Relaxed surfaces of SbI4 (P-43m)

Miller indices refer to the conventional cell with roughly a = 5.9 Å. A slab's termination, or an adsorbate's site, needn't be the most stable one. Unless it was free, the lattice is the bulk crystal's, which may come from another functional.

A (221) slab (24 I and 6 Sb atoms), relaxed in r2SCAN+rVV10 with the first 13 atoms held:
30
Lattice="8.4605 0 0 4.2303 12.6908 0 0 0 28.5413" pbc="T T F"
I 6.185 6.944 12.201
I 10.736 6.944 12.201
Sb 8.461 8.461 12.737
I 4.23 3.685 13.122
I 8.461 3.579 13.425
I 6.185 12.584 14.195
I 10.736 12.584 14.195
Sb 4.23 1.41 14.731
I 4.23 9.326 15.117
I 8.461 9.219 15.419
I 1.955 5.534 16.189
I 6.506 5.534 16.189
Sb 4.23 7.05 16.726
I 4.23 11.853 7.197
I 6.866 8.573 8.187
I 10.055 8.573 8.187
Sb 4.23 9.574 8.68
I 8.461 4.671 9.345
I 2.602 1.442 10.178
I 5.859 1.442 10.178
Sb 8.461 2.427 10.877
I 4.23 10.692 11.205
I 8.461 10.768 11.309
I 4.23 2.157 17.351
I 8.461 1.833 17.65
I 6.909 11.049 18.31
I 10.012 11.049 18.31
Sb 4.23 11.969 18.639
I 4.23 7.794 19.389
I 4.23 12.459 21.318

A (221) slab (24 I and 6 Sb atoms), relaxed in r2SCAN+rVV10 with the first 12 atoms held:
30
Lattice="8.4605 0 0 4.2303 12.6908 0 0 0 26.5471" pbc="T T F"
I 8.461 10.736 11.128
I 4.23 10.629 11.43
I 6.185 6.944 12.201
I 10.736 6.944 12.201
Sb 8.461 8.461 12.737
I 4.23 3.685 13.122
I 8.461 3.579 13.425
I 6.185 12.584 14.195
I 10.736 12.584 14.195
Sb 4.23 1.41 14.731
I 4.23 9.326 15.117
I 8.461 9.219 15.419
I 4.23 11.655 7.405
I 6.825 8.379 8.252
I 10.096 8.379 8.252
Sb 4.23 9.396 8.913
I 8.461 4.655 9.372
I 2.613 1.423 10.195
I 5.847 1.423 10.195
I 4.23 5.366 10.22
Sb 8.461 2.402 10.899
I 6.845 5.644 16.272
I 10.076 5.644 16.272
Sb 4.23 6.815 16.338
I 4.23 2.229 17.336
I 8.461 2.056 17.517
I 6.356 11.221 18.342
I 10.565 11.221 18.342
I 4.23 7.493 18.972
Sb 4.23 12.666 19.282

A (110) slab (16 I and 4 Sb atoms), relaxed in r2SCAN+rVV10 with the first 12 atoms held:
20
Lattice="5.9825 0 0 0 8.4605 0 0 0 31.5215" pbc="T T F"
I 1.609 4.23 11.37
I 1.609 0 11.691
I 4.374 1.955 13.646
Sb 0 4.23 13.646
I 4.374 6.506 13.646
I 1.609 0 15.601
I 1.609 4.23 15.921
Sb 0 0 17.876
I 4.374 2.275 17.876
I 4.374 6.185 17.876
I 1.609 4.23 19.831
I 1.609 0 20.151
I 1.359 0 7.508
I 4.511 2.598 9.33
I 4.511 5.863 9.33
Sb 5.67 0 9.652
Sb 5.67 4.23 21.87
I 4.511 1.632 22.191
I 4.511 6.828 22.191
I 1.359 4.23 24.014

A (111) slab (20 I and 5 Sb atoms), relaxed in r2SCAN+rVV10 with the first 11 atoms held:
25
Lattice="8.4605 0 0 4.2303 7.327 0 0 0 31.8116" pbc="T T F"
Sb 0 0 11.523
I 4.23 0.185 14.048
I 2.275 3.571 14.048
I 6.185 3.571 14.048
I 0 0 14.31
Sb 8.461 4.885 14.977
I 1.955 1.129 17.502
I 6.506 1.129 17.502
I 4.23 5.07 17.502
I 8.461 4.885 17.764
Sb 4.23 2.442 18.431
I 2.123 1.226 6.927
I 6.338 1.226 6.927
I 4.23 4.876 6.927
Sb 4.23 2.442 8.183
I 8.461 2.617 10.583
I 6.497 6.019 10.583
I 10.424 6.019 10.583
I 4.23 2.442 11.623
I 8.461 2.751 21.107
I 6.613 5.951 21.107
I 10.308 5.951 21.107
I 4.23 2.442 21.177
Sb 0 0 21.651
I 0 0 24.371

A (211) slab (24 I and 6 Sb atoms), relaxed in r2SCAN+rVV10 with the first 15 atoms held:
30
Lattice="8.4605 0 0 0 10.362 0 0 0 30.4327" pbc="T T F"
I 1.955 2.525 12.025
I 6.506 2.525 12.025
Sb 4.23 3.454 13.338
I 4.23 6.241 13.338
I 0 5.979 13.523
I 2.275 9.433 14.467
I 6.185 9.433 14.467
Sb 0 0 15.781
I 0 2.787 15.781
I 4.23 2.525 15.966
I 1.955 5.979 16.909
I 6.506 5.979 16.909
Sb 4.23 6.908 18.223
I 4.23 9.695 18.223
I 0 9.433 18.408
I 1.597 9.437 7.252
I 6.864 9.437 7.252
Sb 4.23 10.039 8.196
I 4.23 2.399 8.264
I 2.033 5.937 9.766
I 6.427 5.937 9.766
I 0 1.037 10.183
I 4.23 9.471 10.887
Sb 0 7.257 11.043
I 2.682 2.606 19.54
I 5.779 2.606 19.54
Sb 0 3.124 20.309
I 0 5.79 20.921
I 4.23 6.344 20.891
I 0 1.999 22.789

A (100) slab (12 I and 3 Sb atoms), relaxed in r2SCAN+rVV10 with the first 5 atoms held:
15
Lattice="5.9825 0 0 0 5.9825 0 0 0 29.4628" pbc="T T F"
I 4.374 1.609 13.122
I 1.609 4.374 13.122
Sb 0 0 14.731
I 1.609 1.609 16.34
I 4.374 4.374 16.34
I 4.545 1.438 7.106
I 1.438 4.545 7.106
Sb 0 0 8.927
I 1.818 1.818 10.19
I 4.164 4.164 10.19
I 4.164 1.818 19.273
I 1.818 4.164 19.273
Sb 0 0 20.535
I 1.438 1.438 22.357
I 4.545 4.545 22.357

A (311) slab (24 I and 6 Sb atoms), relaxed in r2SCAN+rVV10 with the first 11 atoms held:
30
Lattice="8.4605 0 0 4.2303 14.0302 0 0 0 27.1798" pbc="T T F"
Sb 8.461 5.102 12.203
I 1.955 0.589 12.551
I 6.506 0.589 12.551
I 8.461 7.846 12.688
I 4.23 7.556 12.825
Sb 4.23 1.275 14.007
I 6.506 10.793 14.355
I 10.415 10.793 14.355
I 4.23 4.02 14.492
I 8.461 3.73 14.628
Sb 4.23 11.479 15.81
I 6.355 12.49 6.85
I 10.566 12.49 6.85
Sb 8.461 12.691 8.587
I 4.23 1.382 8.953
I 6.26 8.799 9.299
I 10.661 8.799 9.299
I 4.23 13.569 10.35
I 2.241 4.444 10.726
I 6.22 4.444 10.726
Sb 4.23 9.601 10.968
I 8.461 11.146 11.818
I 8.461 0.136 16.12
I 4.23 0.13 16.484
I 2.686 7.083 16.491
I 5.775 7.083 16.491
Sb 8.461 7.486 17.319
I 8.461 10.093 18.179
I 4.23 10.671 18.416
I 8.461 6.158 19.699

A (210) slab (24 I and 6 Sb atoms), relaxed in r2SCAN+rVV10 with the first 16 atoms held:
30
Lattice="5.9825 0 0 0 13.3772 0 0 0 31.9744" pbc="T T F"
Sb 0 5.351 11.974
I 1.609 0.72 12.491
I 4.374 7.509 12.694
I 4.374 11.219 13.93
I 1.609 4.631 14.133
Sb 0 0 14.649
I 1.609 8.746 15.166
I 4.374 2.159 15.369
I 4.374 5.868 16.605
I 1.609 12.658 16.808
Sb 0 8.026 17.325
I 1.609 3.395 17.842
I 4.374 10.185 18.044
I 4.374 0.517 19.281
I 1.609 7.307 19.484
Sb 0 2.675 20
I 0.996 12.172 7.023
I 4.745 9.203 8.814
Sb 0.212 11.409 9.536
I 1.511 6.036 9.813
I 3.992 13.12 9.856
I 4.579 3.191 11.065
I 1.971 9.737 11.969
I 1.971 11.666 20.006
I 4.579 4.836 20.91
I 3.992 8.284 22.118
I 1.511 1.99 22.162
Sb 0.212 9.995 22.438
I 4.745 12.201 23.16
I 0.996 9.231 24.952
